Relaxed structures: Im-3m Nb(110) on P4mm BaTiO3(110)

6 cells of Nb(110) on 2 of BaTiO3(110), with [1-1-1] along [1-10]; the film is strained by +0.1% and −1.5% in the plane and +1.3% along its normal. The learned potential PET-MAD placed the film on the substrate, for up to three pairs of terminations. DFT then relaxed up to 6 Å on each side of the interface, with the rest of the substrate held and the rest of the film rigid, and the same atoms of each slab alone.

The interface (Ba14Nb30O42Ti14), relaxed in r2SCAN+rVV10:
100
Lattice="0 5.6231 0 -8.0758 0 0 0 0 44.8" pbc="T T F"
O -6.103 1.396 7.277
O -2.065 1.396 7.277
Ba -4.04 5.618 8.299
Ba -0.002 5.618 8.299
Ti -6.017 2.592 8.541
Ti -1.979 2.592 8.541
O -4.111 2.929 8.46
O -0.073 2.929 8.46
O -6.12 4.353 9.784
O -2.082 4.353 9.784
O -6.091 1.456 9.948
O -2.053 1.456 9.948
Ba -8.06 2.79 11.297
Ba -4.022 2.79 11.297
Ti -5.972 5.542 11.254
Ti -1.935 5.542 11.254
O -4.129 5.612 11.252
O -0.091 5.612 11.252
O -6.101 1.406 12.68
O -2.063 1.406 12.68
O -6.101 4.217 12.68
O -2.063 4.217 12.68
Ba -8.063 0 14.086
Ba -4.025 0 14.086
Ti -5.989 2.812 14.086
O -4.123 2.812 14.086
Ti -1.951 2.812 14.086
O -0.085 2.812 14.086
O -6.101 1.406 15.492
O -2.063 1.406 15.492
O -6.101 4.217 15.492
O -2.063 4.217 15.492
Ti -5.989 0 16.897
O -4.123 0 16.897
Ti -1.951 0 16.897
O -0.085 0 16.897
Ba -8.063 2.812 16.897
Ba -4.025 2.812 16.897
O -6.101 1.406 18.303
O -2.063 1.406 18.303
O -6.101 4.217 18.303
O -2.063 4.217 18.303
Ba -8.063 0 19.709
Ba -4.025 0 19.709
Ti -5.989 2.812 19.709
O -4.123 2.812 19.709
Ti -1.951 2.812 19.709
O -0.085 2.812 19.709
O -6.09 1.396 21.167
O -2.062 1.403 21.17
O -6.09 4.206 21.188
O -2.064 4.211 21.172
Ti -6.062 0.02 22.493
Ba -8.072 2.82 22.499
Ba -4.05 2.816 22.493
Ti -1.991 5.621 22.474
O -0.057 5.619 22.535
O -4.103 5.622 22.601
O -6.181 1.413 24.014
O -1.994 1.404 24.037
O -1.991 4.221 24.049
O -6.178 4.213 24.12
Ba -4.037 0.003 25.261
Ti -5.926 2.782 25.325
Ti -2.04 2.797 25.293
O -4.101 2.871 25.278
Ba -0.022 5.622 25.282
O -0.223 2.863 25.964
O -5.912 1.288 26.835
O -2.446 1.69 26.939
Nb -6.984 2.671 28.11
Nb -1.514 3.406 28.124
Nb -4.2 1.673 28.216
Nb -6.786 5.466 28.273
Nb -1.435 0.565 28.381
Nb -4.163 4.351 28.433
Nb -5.559 0.692 30.56
Nb -0.149 1.615 30.576
Nb -2.837 2.517 30.591
Nb -5.559 3.505 30.577
Nb -0.158 4.409 30.566
Nb -2.84 5.321 30.587
Nb -1.511 0.655 32.913
Nb -4.203 1.592 32.913
Nb -6.895 2.529 32.913
Nb -1.511 3.466 32.913
Nb -4.203 4.404 32.913
Nb -6.895 5.341 32.913
Nb -5.552 0.656 35.282
Nb -0.169 1.593 35.282
Nb -2.86 2.53 35.282
Nb -5.552 3.467 35.282
Nb -0.169 4.404 35.282
Nb -2.86 5.342 35.282
Nb -1.517 0.652 37.529
Nb -4.208 1.589 37.529
Nb -6.9 2.526 37.529
Nb -1.517 3.463 37.529
Nb -4.208 4.401 37.529
Nb -6.9 5.338 37.529

The strained slab of Im-3m Nb(110) alone (Nb30), relaxed in r2SCAN+rVV10:
30
Lattice="0 5.6231 0 -8.0758 0 0 0 0 22.4" pbc="T T F"
Nb -1.548 0.668 6.602
Nb -4.24 1.606 6.602
Nb -6.932 2.543 6.602
Nb -1.548 3.48 6.602
Nb -4.24 4.417 6.602
Nb -6.932 5.354 6.602
Nb -5.585 0.668 8.855
Nb -0.201 1.605 8.855
Nb -2.893 2.543 8.855
Nb -5.585 3.48 8.855
Nb -0.201 4.417 8.855
Nb -2.893 5.354 8.855
Nb -1.546 0.669 11.197
Nb -4.238 1.606 11.197
Nb -6.93 2.543 11.197
Nb -1.546 3.481 11.197
Nb -4.238 4.418 11.197
Nb -6.93 5.355 11.197
Nb -5.587 0.67 13.567
Nb -0.203 1.607 13.567
Nb -2.895 2.545 13.567
Nb -5.587 3.482 13.567
Nb -0.203 4.419 13.567
Nb -2.895 5.356 13.567
Nb -1.552 0.666 15.814
Nb -4.244 1.603 15.814
Nb -6.935 2.541 15.814
Nb -1.552 3.478 15.814
Nb -4.244 4.415 15.814
Nb -6.935 5.352 15.814
